Relaxed surfaces of K2CsSnBS5 (P-1)

Miller indices refer to the conventional cell with roughly a = 13.7 Å, b = 6.8 Å, c = 7.0 Å, alpha = 73.0°, beta = 115.3°, gamma = 95.0°. A slab's termination, or an adsorbate's site, needn't be the most stable one. Unless it was free, the lattice is the bulk crystal's, which may come from another functional.

A (01-1) slab (12 B, 12 Cs, 24 K, 60 S and 12 Sn atoms), relaxed in r2SCAN+rVV10 with the first 32 atoms held:
120
Lattice="11.1159 0 0 -4.4762 12.8297 0 0 0 40.197" pbc="T T F"
B -2.286 11.161 17.041
S -0.717 12.068 17.294
Sn 7.141 4.586 17.38
S 10.254 0.506 17.658
K 0.077 3.714 17.677
S 2.889 9 18.088
S -2.854 9.885 18.142
K 4.433 2.341 18.552
S 5.372 5.549 18.572
Sn 8.486 1.469 18.849
S 0.751 6.817 18.935
B 2.321 7.724 19.188
S 2.146 12.822 19.473
S 8.447 3.765 19.581
K 0.238 10.116 19.989
Cs 1.49 0.064 20.092
Cs 8.369 7.202 20.105
K 5.146 9.98 20.208
S 1.413 3.501 20.616
S 3.237 7.274 20.724
B 3.063 12.372 21.009
S 9.108 0.449 21.262
Sn 1.373 5.797 21.348
S 4.487 1.717 21.625
K 5.426 4.925 21.645
S -2.879 10.211 22.055
S 2.494 11.096 22.109
K 9.782 3.552 22.52
S -0.395 6.76 22.539
Sn 2.719 2.68 22.817
S 6.1 8.028 22.903
B 7.669 8.935 23.156
Cs 3.312 9.374 8.183
K 0.243 5.571 8.439
S 9.348 3.266 8.502
S -0.255 10.412 8.627
S 2.855 12.656 8.971
B -0.841 9.037 9.35
Sn 7.704 2.116 9.68
K 0.267 1.229 9.767
S 6.068 10.872 9.783
S 2.967 6.502 9.983
S -1.466 7.674 10.106
S 5.813 3.181 10.524
K 4.698 0.18 10.696
S 1.091 4.126 10.977
Sn 4.264 11.797 10.971
B 2.588 5.174 11.096
S 2.486 10.198 11.619
S 8.826 1.256 11.834
Cs 8.777 4.826 11.971
K 5.219 7.536 12.054
Cs -2.607 10.442 12.152
K 0.761 7.249 12.504
S 1.826 1.01 12.688
S 3.556 4.873 12.658
B 3.421 9.864 13.168
Sn 1.778 3.322 13.381
S 4.968 10.813 13.379
K 5.864 2.547 13.645
S 0.452 12.115 13.683
S -2.375 7.7 14.04
S 2.907 8.632 14.347
S 0.013 4.339 14.55
K 10.224 1.117 14.633
Sn 3.153 0.236 14.868
S 6.534 5.584 14.927
B 8.116 6.466 15.167
S -3.192 11.594 15.497
S 3.103 2.547 15.572
K 6.018 8.858 15.981
Cs 2.779 11.696 16.144
Cs 3.033 5.922 16.166
K -0.193 8.784 16.255
S 7.171 2.291 16.653
S -2.116 6.064 16.738
S 0.86 1.203 23.459
S 2.688 4.975 23.544
K 5.576 11.312 23.942
Cs 6.826 1.344 24.031
Cs 2.604 8.4 24.053
K -0.635 11.238 24.216
S 6.756 4.719 24.625
S -2.54 8.502 24.7
B 1.743 0.8 25.03
S 3.326 1.682 25.27
Sn 6.706 7.03 25.329
S 9.846 2.928 25.647
K -0.365 6.149 25.564
S 2.477 11.464 25.85
S -3.358 12.396 26.157
S 4.932 7.981 26.514
K 3.995 4.72 26.552
Sn 8.081 3.944 26.816
S 0.415 9.282 26.818
B 1.962 10.232 27.029
S 6.303 2.393 27.539
S 8.034 6.257 27.509
K 9.099 0.017 27.693
Cs -3.126 9.654 28.045
K 0.165 12.56 28.143
Cs 1.082 2.44 28.226
S 1.034 6.01 28.363
S 2.897 9.898 28.578
B 7.271 2.092 29.101
S 8.769 3.14 29.22
Sn 1.119 8.299 29.226
K 5.161 7.086 29.501
S 4.046 4.085 29.673
S -4.266 12.422 30.091
S 6.892 0.764 30.214
K -1.523 6.037 30.43
S -0.684 9.224 30.414
Sn 2.156 5.15 30.517
B 6.224 11.059 30.847
S 2.528 7.439 31.226
S 5.639 9.683 31.57
S 0.511 4 31.695
K 9.616 1.695 31.758
Cs 2.071 10.722 32.014
